Relaxed structures from a DFT study of interstitial C at the Σ9 (221)[1-10] symmetric tilt grain boundary in fluorite CoSi2

They can include metastable forms and reference structures, such as a clean host or a free molecule. Learned potentials proposed many of the starting structures, and made any amorphous part.

A slab (CCo84Si168), relaxed in r2SCAN with the first 42 atoms held:
253
Lattice="11.276 0 0 0 11.276 0 0 0 37.57" pbc="T T F"
Si 0.838 6.887 16.794
Si 4.597 6.887 16.794
Si 8.356 6.887 16.794
Si 2.748 1.218 16.913
Si 6.507 1.218 16.913
Si 10.266 1.218 16.913
Co 0.875 2.453 17.428
Co 4.633 2.453 17.428
Co 8.392 2.453 17.428
Si 2.754 3.601 17.701
Si 6.513 3.601 17.701
Si 10.271 3.601 17.701
Si 0.875 9.292 17.97
Si 4.634 9.292 17.97
Si 8.392 9.292 17.97
Co 2.731 10.625 18.199
Co 6.49 10.625 18.199
Co 10.249 10.625 18.199
Si 0.838 0.519 18.541
Si 4.596 0.519 18.541
Si 8.355 0.519 18.541
Si 1.045 6.157 19.025
Si 4.804 6.157 19.025
Si 8.562 6.157 19.025
Co 2.91 4.987 19.367
Co 6.669 4.987 19.367
Co 10.427 4.987 19.367
Si 1.008 3.654 19.596
Si 4.766 3.654 19.596
Si 8.525 3.654 19.596
Si 2.888 9.239 19.865
Si 6.646 9.239 19.865
Si 10.405 9.239 19.865
Co 1.008 8.091 20.138
Co 4.767 8.091 20.138
Co 8.525 8.091 20.138
Si 2.893 6.856 20.653
Si 6.652 6.856 20.653
Si 10.41 6.856 20.653
Si 1.044 1.249 20.772
Si 4.803 1.249 20.772
Si 8.562 1.249 20.772
Si 10.525 5.873 5.665
Si 6.501 5.036 6.51
Si 2.816 5.054 6.502
Co 1.086 6.47 6.745
C 9.659 4.699 6.78
Co 8.507 6.215 6.836
Co 4.666 6.347 6.811
Si 6.601 7.46 7.305
Si 2.886 7.669 7.337
Si 10.344 7.662 7.293
Si 0.842 1.922 7.403
Si 4.604 1.927 7.368
Si 8.341 1.887 7.352
Co 10.239 3.194 7.588
Co 6.484 3.131 7.707
Co 2.708 3.16 7.65
Si 0.875 4.518 8.028
Si 4.62 4.418 8.107
Si 2.748 10.047 8.148
Si 10.274 10.02 8.097
Si 8.312 4.373 8.154
Si 6.516 10.038 8.17
Co 0.859 11.25 8.536
Co 8.399 11.243 8.528
Co 4.626 11.253 8.535
Si 6.502 1.239 9.005
Si 2.742 1.258 8.981
Si 10.26 1.275 8.959
Si 0.912 6.933 8.966
Si 4.651 6.912 9.019
Si 8.415 6.899 9.023
Co 6.535 8.139 9.48
Co 10.287 8.118 9.503
Co 2.776 8.165 9.536
Si 10.265 3.76 9.849
Si 2.726 3.78 9.86
Si 6.477 3.759 9.912
Si 0.874 9.404 9.899
Si 4.656 9.403 9.902
Si 8.415 9.393 9.892
Co 0.839 5.042 10.27
Co 4.609 5.023 10.328
Co 8.388 5 10.322
Si 0.86 0.624 10.739
Si 4.618 0.623 10.747
Si 8.382 0.616 10.738
Si 2.73 6.263 10.798
Si 6.509 6.253 10.801
Si 10.252 6.261 10.822
Co 2.736 1.894 11.185
Co 6.5 1.876 11.206
Co 10.256 1.891 11.17
Si 0.856 3.155 11.631
Si 4.615 3.135 11.657
Si 8.376 3.13 11.665
Si 2.74 8.777 11.724
Si 6.506 8.765 11.691
Si 10.264 8.767 11.696
Co 0.862 10.037 12.109
Co 4.625 10.029 12.11
Co 8.383 10.026 12.103
Si 2.743 0.014 12.514
Si 10.257 0.014 12.511
Si 0.854 5.635 12.523
Si 8.38 5.635 12.545
Si 6.505 11.272 12.52
Si 4.615 5.639 12.55
Co 2.729 6.878 13.026
Co 6.498 6.883 13.022
Co 10.255 6.885 13.035
Si 2.735 2.517 13.403
Si 6.496 2.52 13.414
Si 10.254 2.515 13.392
Si 0.852 8.156 13.442
Si 4.615 8.15 13.438
Si 8.376 8.154 13.439
Co 0.854 3.774 13.871
Co 4.613 3.771 13.886
Co 8.374 3.771 13.89
Si 0.859 10.642 14.317
Si 4.617 10.638 14.319
Si 8.379 10.638 14.313
Si 2.732 5.014 14.365
Si 6.493 5.016 14.364
Si 10.25 5.018 14.368
Co 2.739 0.63 14.716
Co 6.498 0.627 14.719
Co 10.256 0.632 14.715
Si 0.858 1.865 15.164
Si 4.616 1.862 15.168
Si 8.377 1.862 15.168
Si 2.725 7.502 15.214
Si 6.486 7.502 15.212
Si 10.245 7.502 15.218
Co 0.853 8.765 15.687
Co 4.61 8.762 15.685
Co 8.368 8.764 15.687
Si 2.734 10.018 16.048
Si 6.491 10.015 16.048
Si 10.25 10.018 16.047
Si 0.853 4.338 16.053
Si 4.612 4.34 16.059
Si 8.373 4.34 16.061
Co 2.721 5.628 16.667
Co 6.48 5.629 16.668
Co 10.24 5.63 16.676
Co 2.921 11.267 20.898
Co 6.68 11.267 20.898
Co 10.439 11.267 20.898
Si 2.91 4.378 21.517
Si 6.668 4.378 21.517
Si 10.427 4.378 21.517
Si 1.032 9.977 21.506
Si 4.79 9.977 21.506
Si 8.549 9.977 21.506
Co 1.033 3.124 21.88
Co 4.792 3.124 21.88
Co 8.55 3.124 21.88
Si 2.918 1.865 22.352
Si 6.677 1.865 22.352
Si 10.435 1.865 22.352
Si 1.027 7.499 22.399
Si 4.786 7.499 22.399
Si 8.544 7.499 22.399
Co 2.907 6.265 22.849
Co 6.666 6.265 22.849
Co 10.425 6.265 22.849
Si 1.03 4.999 23.25
Si 4.788 4.999 23.25
Si 8.547 4.999 23.25
Si 2.914 10.655 23.201
Si 6.673 10.655 23.201
Si 10.431 10.655 23.201
Co 1.036 9.41 23.68
Co 4.794 9.41 23.68
Co 8.553 9.41 23.68
Si 1.038 2.517 24.127
Si 4.796 2.517 24.127
Si 8.555 2.517 24.127
Si 2.915 8.157 24.156
Si 6.673 8.157 24.156
Si 10.432 8.158 24.156
Co 2.917 1.248 24.541
Co 6.676 1.248 24.541
Co 10.435 1.248 24.541
Si 1.038 0.003 25.013
Si 4.797 0.003 25.012
Si 8.555 0.003 25.013
Si 2.917 5.639 25.049
Si 6.676 5.639 25.049
Si 10.435 5.639 25.049
Co 1.039 4.39 25.461
Co 4.798 4.39 25.461
Co 8.556 4.39 25.461
Si 2.919 3.132 25.868
Si 6.678 3.132 25.868
Si 10.436 3.131 25.868
Si 1.04 8.775 25.914
Si 4.798 8.775 25.914
Si 8.557 8.775 25.914
Co 2.92 7.518 26.368
Co 6.679 7.518 26.368
Co 10.437 7.518 26.368
Si 2.922 0.626 26.764
Si 6.68 0.626 26.764
Si 10.439 0.626 26.764
Si 1.041 6.258 26.825
Si 4.8 6.258 26.825
Si 8.559 6.258 26.825
Co 1.044 10.669 27.237
Co 4.802 10.669 27.237
Co 8.561 10.669 27.237
Si 1.044 3.76 27.669
Si 4.803 3.76 27.668
Si 8.562 3.76 27.669
Si 2.924 9.415 27.672
Si 6.682 9.415 27.672
Si 10.441 9.415 27.672
Co 2.925 2.509 28.079
Co 6.684 2.509 28.079
Co 10.442 2.51 28.079
Si 1.046 1.27 28.559
Si 4.805 1.27 28.559
Si 8.563 1.27 28.559
Si 2.923 6.888 28.573
Si 6.682 6.888 28.573
Si 10.44 6.888 28.573
Co 1.044 5.61 29.039
Co 4.802 5.61 29.039
Co 8.561 5.61 29.039
Si 2.924 4.407 29.41
Si 6.682 4.407 29.41
Si 10.441 4.407 29.41
Si 1.045 10.063 29.468
Si 4.803 10.063 29.468
Si 8.562 10.063 29.468
Co 2.924 8.787 29.865
Co 6.683 8.787 29.865
Co 10.441 8.787 29.865
Si 1.046 7.569 30.192
Si 4.804 7.569 30.192
Si 8.563 7.569 30.192
Si 2.925 1.877 30.25
Si 6.684 1.877 30.25
Si 10.443 1.876 30.25
Co 1.046 0.69 30.763
Co 4.804 0.69 30.762
Co 8.563 0.69 30.763
Si 2.925 10.662 31.075
Si 6.684 10.662 31.075
Si 10.443 10.662 31.075

A slab (CCo84Si168), relaxed in r2SCAN with the first 42 atoms held:
253
Lattice="11.276 0 0 0 11.276 0 0 0 37.57" pbc="T T F"
Si 0.838 6.887 16.794
Si 4.597 6.887 16.794
Si 8.356 6.887 16.794
Si 2.748 1.218 16.913
Si 6.507 1.218 16.913
Si 10.266 1.218 16.913
Co 0.875 2.453 17.428
Co 4.633 2.453 17.428
Co 8.392 2.453 17.428
Si 2.754 3.601 17.701
Si 6.513 3.601 17.701
Si 10.271 3.601 17.701
Si 0.875 9.292 17.97
Si 4.634 9.292 17.97
Si 8.392 9.292 17.97
Co 2.731 10.625 18.199
Co 6.49 10.625 18.199
Co 10.249 10.625 18.199
Si 0.838 0.519 18.541
Si 4.596 0.519 18.541
Si 8.355 0.519 18.541
Si 1.045 6.157 19.025
Si 4.804 6.157 19.025
Si 8.562 6.157 19.025
Co 2.91 4.987 19.367
Co 6.669 4.987 19.367
Co 10.427 4.987 19.367
Si 1.008 3.654 19.596
Si 4.766 3.654 19.596
Si 8.525 3.654 19.596
Si 2.888 9.239 19.865
Si 6.646 9.239 19.865
Si 10.405 9.239 19.865
Co 1.008 8.091 20.138
Co 4.767 8.091 20.138
Co 8.525 8.091 20.138
Si 2.893 6.856 20.653
Si 6.652 6.856 20.653
Si 10.41 6.856 20.653
Si 1.044 1.249 20.772
Si 4.803 1.249 20.772
Si 8.562 1.249 20.772
Si 2.613 5.119 6.505
Si 6.862 8.485 6.546
Si 6.427 5.16 6.607
Si 10.011 5.312 6.62
Co 4.482 6.395 6.798
Co 0.723 6.409 6.893
Co 8.104 6.64 7.152
Si 2.604 7.574 7.293
Si 10.161 7.698 7.309
Si 0.776 1.982 7.359
Si 4.568 1.961 7.38
Si 8.316 2.004 7.407
C 6.123 7.007 7.449
Co 2.662 3.191 7.668
Co 6.425 3.235 7.729
Co 10.171 3.289 7.676
Si 4.499 4.442 8.093
Si 0.795 4.489 8.124
Si 2.704 10.066 8.135
Si 6.503 10.18 8.141
Si 8.289 4.486 8.186
Si 10.252 10.05 8.176
Co 0.835 0.035 8.522
Co 4.59 0.018 8.538
Co 8.387 0.057 8.562
Si 2.706 1.291 8.981
Si 6.469 1.312 8.984
Si 10.247 1.335 8.971
Si 4.602 6.889 8.993
Si 0.86 6.936 9.079
Co 6.596 8.026 9.082
Si 8.543 6.91 9.273
Co 2.784 8.161 9.488
Co 10.311 8.187 9.598
Si 4.681 9.376 9.794
Si 2.723 3.776 9.889
Si 6.488 3.779 9.947
Si 10.253 3.786 9.917
Si 8.382 9.438 9.856
Si 0.905 9.452 9.883
Co 4.605 5.047 10.313
Co 0.862 5.025 10.357
Co 8.378 5.014 10.415
Si 0.855 0.633 10.747
Si 4.61 0.63 10.741
Si 8.374 0.634 10.767
Si 2.724 6.274 10.807
Si 6.486 6.274 10.757
Si 10.297 6.256 10.876
Co 2.736 1.883 11.201
Co 6.486 1.871 11.212
Co 10.254 1.885 11.2
Si 6.52 8.732 11.538
Si 0.857 3.134 11.669
Si 4.605 3.149 11.65
Si 8.368 3.115 11.684
Si 2.736 8.767 11.697
Si 10.264 8.785 11.763
Co 4.659 9.978 12.018
Co 0.871 10.038 12.11
Co 8.351 10.007 12.074
Si 10.242 -0.001 12.518
Si 4.615 5.638 12.547
Si 2.774 11.265 12.504
Si 6.491 11.268 12.521
Si 0.867 5.639 12.585
Si 8.386 5.647 12.611
Co 2.743 6.888 13.029
Co 6.495 6.909 12.966
Co 10.261 6.893 13.07
Si 2.737 2.517 13.413
Si 6.492 2.518 13.421
Si 10.255 2.514 13.42
Si 4.62 8.156 13.429
Si 8.367 8.162 13.447
Si 0.867 8.164 13.453
Co 0.856 3.765 13.898
Co 4.615 3.774 13.883
Co 8.372 3.765 13.903
Si 6.49 5.03 14.347
Si 0.862 10.639 14.32
Si 4.624 10.623 14.266
Si 8.372 10.631 14.293
Si 2.736 5.016 14.37
Si 10.252 5.011 14.387
Co 2.75 0.617 14.706
Co 6.491 0.622 14.715
Co 10.253 0.619 14.718
Si 0.863 1.849 15.17
Si 8.372 1.85 15.175
Si 4.617 1.86 15.168
Si 2.73 7.504 15.218
Si 6.485 7.504 15.188
Si 10.244 7.511 15.24
Co 0.857 8.767 15.694
Co 4.612 8.764 15.675
Co 8.364 8.765 15.688
Si 2.74 10.018 16.049
Si 6.489 10.016 16.047
Si 0.855 4.339 16.068
Si 4.613 4.339 16.059
Si 8.37 4.339 16.069
Si 10.248 10.015 16.05
Co 6.481 5.63 16.647
Co 2.72 5.63 16.67
Co 10.239 5.631 16.683
Co 2.921 11.266 20.902
Co 6.679 11.266 20.906
Co 10.439 11.266 20.903
Si 2.91 4.378 21.517
Si 6.668 4.377 21.517
Si 10.427 4.378 21.517
Si 1.031 9.976 21.508
Si 4.79 9.977 21.508
Si 8.548 9.977 21.508
Co 1.033 3.124 21.88
Co 4.792 3.125 21.88
Co 8.55 3.125 21.881
Si 2.918 1.865 22.352
Si 6.677 1.865 22.353
Si 10.435 1.865 22.353
Si 1.027 7.499 22.4
Si 4.786 7.499 22.4
Si 8.544 7.499 22.4
Co 2.907 6.265 22.849
Co 6.666 6.264 22.849
Co 10.425 6.265 22.849
Si 2.914 10.654 23.202
Si 6.672 10.654 23.204
Si 10.431 10.654 23.203
Si 1.03 4.999 23.25
Si 4.788 4.999 23.25
Si 8.547 4.999 23.25
Co 1.036 9.409 23.682
Co 4.794 9.409 23.682
Co 8.553 9.409 23.682
Si 1.038 2.517 24.127
Si 4.797 2.517 24.127
Si 8.555 2.517 24.127
Si 2.914 8.156 24.157
Si 6.673 8.157 24.156
Si 10.432 8.157 24.157
Co 2.917 1.248 24.541
Co 6.676 1.249 24.542
Co 10.434 1.248 24.541
Si 1.038 0.003 25.013
Si 4.797 0.003 25.013
Si 8.555 0.003 25.013
Si 2.917 5.639 25.049
Si 6.676 5.639 25.049
Si 10.434 5.639 25.05
Co 1.039 4.39 25.461
Co 4.798 4.39 25.462
Co 8.556 4.391 25.462
Si 2.919 3.132 25.869
Si 6.678 3.132 25.869
Si 10.436 3.132 25.869
Si 1.039 8.774 25.915
Si 4.798 8.774 25.915
Si 8.557 8.774 25.916
Co 2.92 7.518 26.369
Co 6.679 7.518 26.369
Co 10.437 7.518 26.369
Si 2.921 0.625 26.764
Si 6.68 0.625 26.765
Si 10.439 0.626 26.764
Si 1.041 6.258 26.826
Si 4.8 6.258 26.826
Si 8.558 6.258 26.826
Co 1.044 10.669 27.238
Co 4.802 10.669 27.238
Co 8.561 10.669 27.238
Si 1.044 3.76 27.669
Si 4.803 3.76 27.669
Si 8.562 3.76 27.669
Si 2.924 9.415 27.673
Si 6.682 9.415 27.672
Si 10.441 9.415 27.673
Co 2.925 2.509 28.079
Co 6.684 2.509 28.08
Co 10.442 2.509 28.079
Si 1.046 1.27 28.56
Si 4.805 1.27 28.56
Si 8.563 1.27 28.56
Si 2.923 6.888 28.574
Si 6.682 6.888 28.573
Si 10.44 6.888 28.574
Co 1.044 5.61 29.04
Co 4.802 5.61 29.04
Co 8.561 5.61 29.04
Si 2.924 4.407 29.411
Si 6.682 4.407 29.411
Si 10.441 4.407 29.411
Si 1.045 10.063 29.469
Si 4.803 10.063 29.469
Si 8.562 10.063 29.469
Co 2.924 8.787 29.866
Co 6.683 8.787 29.865
Co 10.441 8.787 29.866
Si 1.045 7.569 30.193
Si 4.804 7.57 30.193
Si 8.563 7.57 30.193
Si 2.925 1.877 30.251
Si 6.684 1.877 30.251
Si 10.443 1.877 30.251
Co 1.046 0.69 30.764
Co 4.804 0.69 30.763
Co 8.563 0.69 30.764
Si 2.925 10.662 31.076
Si 6.684 10.662 31.076
Si 10.443 10.662 31.076

A slab (CCo84Si168), relaxed in r2SCAN with the first 42 atoms held:
253
Lattice="11.276 0 0 0 11.276 0 0 0 37.57" pbc="T T F"
Si 0.838 6.887 16.794
Si 4.597 6.887 16.794
Si 8.356 6.887 16.794
Si 2.748 1.218 16.913
Si 6.507 1.218 16.913
Si 10.266 1.218 16.913
Co 0.875 2.453 17.428
Co 4.633 2.453 17.428
Co 8.392 2.453 17.428
Si 2.754 3.601 17.701
Si 6.513 3.601 17.701
Si 10.271 3.601 17.701
Si 0.875 9.292 17.97
Si 4.634 9.292 17.97
Si 8.392 9.292 17.97
Co 2.731 10.625 18.199
Co 6.49 10.625 18.199
Co 10.249 10.625 18.199
Si 0.838 0.519 18.541
Si 4.596 0.519 18.541
Si 8.355 0.519 18.541
Si 1.045 6.157 19.025
Si 4.804 6.157 19.025
Si 8.562 6.157 19.025
Co 2.91 4.987 19.367
Co 6.669 4.987 19.367
Co 10.427 4.987 19.367
Si 1.008 3.654 19.596
Si 4.766 3.654 19.596
Si 8.525 3.654 19.596
Si 2.888 9.239 19.865
Si 6.646 9.239 19.865
Si 10.405 9.239 19.865
Co 1.008 8.091 20.138
Co 4.767 8.091 20.138
Co 8.525 8.091 20.138
Si 2.893 6.856 20.653
Si 6.652 6.856 20.653
Si 10.41 6.856 20.653
Si 1.044 1.249 20.772
Si 4.803 1.249 20.772
Si 8.562 1.249 20.772
Si 2.748 5.025 6.492
Si 6.506 5.025 6.491
Si 10.265 5.025 6.491
Co 0.868 6.329 6.803
Co 4.626 6.329 6.803
Co 8.385 6.329 6.803
Si 2.748 7.516 7.316
Si 6.506 7.517 7.316
Si 10.265 7.516 7.316
Si 0.868 1.933 7.374
Si 4.626 1.933 7.374
Si 8.385 1.933 7.374
Co 2.746 3.151 7.702
Co 6.505 3.151 7.702
Co 10.263 3.151 7.702
Si 0.867 4.426 8.098
Si 4.625 4.426 8.098
Si 8.384 4.426 8.098
Si 2.746 10.046 8.156
Si 6.505 10.046 8.156
Si 10.263 10.046 8.156
Co 0.866 11.249 8.527
Co 4.625 11.249 8.527
Co 8.383 11.249 8.527
Si 2.746 1.251 8.993
Si 6.504 1.251 8.993
Si 10.263 1.251 8.993
Si 0.869 6.909 9.007
Si 4.627 6.909 9.007
Si 8.386 6.909 9.007
Co 2.748 8.148 9.487
Co 6.506 8.148 9.488
Co 10.265 8.148 9.488
Si 2.746 3.778 9.895
Si 6.504 3.778 9.895
Si 10.263 3.778 9.895
Si 0.867 9.399 9.898
Si 4.626 9.399 9.898
Si 8.384 9.399 9.898
Co 0.866 5.032 10.33
Co 4.624 5.032 10.329
Co 8.383 5.032 10.329
Si 0.864 0.62 10.741
Si 4.622 0.62 10.741
Si 8.381 0.62 10.741
Si 2.744 6.265 10.802
Si 6.502 6.265 10.803
Si 10.261 6.265 10.803
Co 2.742 1.881 11.198
Co 6.5 1.881 11.198
Co 10.259 1.881 11.198
Si 0.861 3.138 11.652
Si 4.62 3.138 11.652
Si 8.379 3.138 11.652
Si 2.741 8.77 11.698
Si 6.499 8.77 11.698
Si 10.258 8.77 11.698
Co 0.862 10.029 12.105
Co 4.62 10.029 12.105
Co 8.379 10.029 12.105
Si 2.741 0.002 12.517
Si 6.499 0.002 12.517
Si 10.258 0.002 12.517
Si 0.86 5.641 12.554
Si 4.619 5.641 12.554
Si 8.377 5.641 12.554
Co 2.739 6.887 13.026
Co 6.497 6.887 13.026
Co 10.256 6.887 13.026
Si 2.738 2.519 13.41
Si 6.497 2.519 13.41
Si 10.255 2.519 13.41
Si 0.857 8.155 13.439
Si 4.616 8.155 13.439
Si 8.375 8.155 13.439
Co 0.856 3.772 13.886
Co 4.615 3.772 13.886
Co 8.374 3.772 13.886
Si 0.859 10.638 14.316
Si 4.618 10.638 14.316
Si 8.376 10.638 14.316
Si 2.734 5.017 14.365
Si 6.493 5.017 14.365
Si 10.251 5.017 14.365
Co 2.738 0.627 14.717
Co 6.497 0.627 14.717
Co 10.255 0.627 14.717
Si 0.858 1.861 15.167
Si 4.617 1.861 15.167
Si 8.375 1.861 15.167
Si 2.727 7.503 15.214
Si 6.485 7.503 15.214
Si 10.244 7.503 15.214
Co 0.852 8.763 15.686
Co 4.61 8.763 15.686
Co 8.369 8.762 15.686
Si 2.732 10.016 16.049
Si 6.491 10.016 16.049
Si 10.25 10.016 16.049
Si 0.854 4.339 16.06
Si 4.613 4.339 16.06
Si 8.372 4.339 16.06
Co 2.722 5.628 16.667
Co 6.481 5.629 16.667
Co 10.239 5.629 16.668
Co 2.921 11.27 20.904
Co 6.681 11.27 20.89
Co 10.438 11.27 20.891
Si 2.909 4.375 21.519
Si 6.668 4.373 21.517
Si 10.427 4.374 21.517
Si 1.031 9.98 21.501
Si 4.789 9.98 21.501
Si 8.548 9.981 21.496
Co 1.033 3.122 21.882
Co 4.79 3.122 21.882
Co 8.55 3.122 21.882
Si 2.917 1.865 22.37
Si 6.676 1.864 22.354
Si 10.436 1.864 22.355
Si 1.026 7.497 22.395
Si 4.786 7.497 22.395
Si 8.544 7.494 22.396
Co 2.907 6.263 22.847
Co 6.666 6.258 22.848
Co 10.425 6.258 22.849
Si 2.913 10.666 23.211
Si 6.67 10.657 23.194
Si 10.431 10.658 23.195
Si 1.032 4.991 23.26
Si 4.787 4.991 23.259
Si 8.547 4.99 23.26
Co 1.036 9.416 23.673
Co 4.792 9.416 23.673
Co 8.552 9.416 23.663
Si 1.04 2.506 24.131
Si 4.792 2.506 24.13
Si 8.554 2.504 24.128
Si 2.914 8.165 24.129
Si 6.674 8.164 24.129
Si 10.43 8.165 24.129
Co 6.672 1.241 24.542
Co 10.436 1.242 24.544
Co 2.916 1.254 24.574
Si 1.041 0.002 25.024
Si 4.792 0.002 25.024
Si 8.554 0 25.011
Si 2.916 5.619 25.042
Si 6.677 5.612 25.042
Si 10.433 5.612 25.042
Co 1.047 4.358 25.471
Co 4.788 4.359 25.47
Co 8.557 4.356 25.474
Si 6.672 3.106 25.898
Si 10.442 3.105 25.901
Si 1.031 8.78 25.9
Si 4.806 8.78 25.901
Si 8.556 8.79 25.892
Si 2.919 3.102 25.976
Co 2.919 7.524 26.328
Co 6.694 7.522 26.328
Co 10.42 7.523 26.328
Si 1.033 6.275 26.748
Si 4.806 6.275 26.748
Si 6.673 0.621 26.77
Si 10.445 0.621 26.771
Si 2.921 0.659 26.822
Si 8.558 6.241 26.8
Co 1.048 10.66 27.242
Co 4.797 10.66 27.243
Co 8.56 10.671 27.23
Si 8.56 3.72 27.68
Si 1.041 3.758 27.679
Si 4.802 3.758 27.678
Si 2.922 9.417 27.667
Si 6.684 9.403 27.664
Si 10.437 9.403 27.664
Co 6.662 2.484 28.13
Co 10.461 2.483 28.135
Co 2.923 2.513 28.278
Si 6.718 6.888 28.52
Si 10.402 6.888 28.519
Si 2.923 6.962 28.522
Si 1.037 1.2 28.625
Si 4.813 1.202 28.624
Si 8.561 1.246 28.591
Co 1.013 5.684 28.933
Co 4.832 5.684 28.932
Co 8.56 5.582 29.02
Si 2.923 4.661 29.335
Si 6.662 4.423 29.368
Si 10.461 4.425 29.367
Si 1.026 9.983 29.448
Si 4.82 9.986 29.449
Si 8.561 10.034 29.441
Co 6.71 8.732 29.856
Co 10.412 8.732 29.856
Co 2.924 8.768 29.875
C 2.925 3.185 30.229
Si 8.563 7.512 30.209
Si 1.029 7.556 30.172
Si 4.82 7.557 30.171
Si 6.679 1.77 30.271
Si 10.446 1.761 30.274
Si 2.924 1.48 30.455
Co 0.974 0.468 30.815
Co 4.878 0.473 30.816
Co 8.559 0.631 30.804
Si 6.756 10.541 31.12
Si 10.368 10.544 31.12
Si 2.929 10.501 31.269
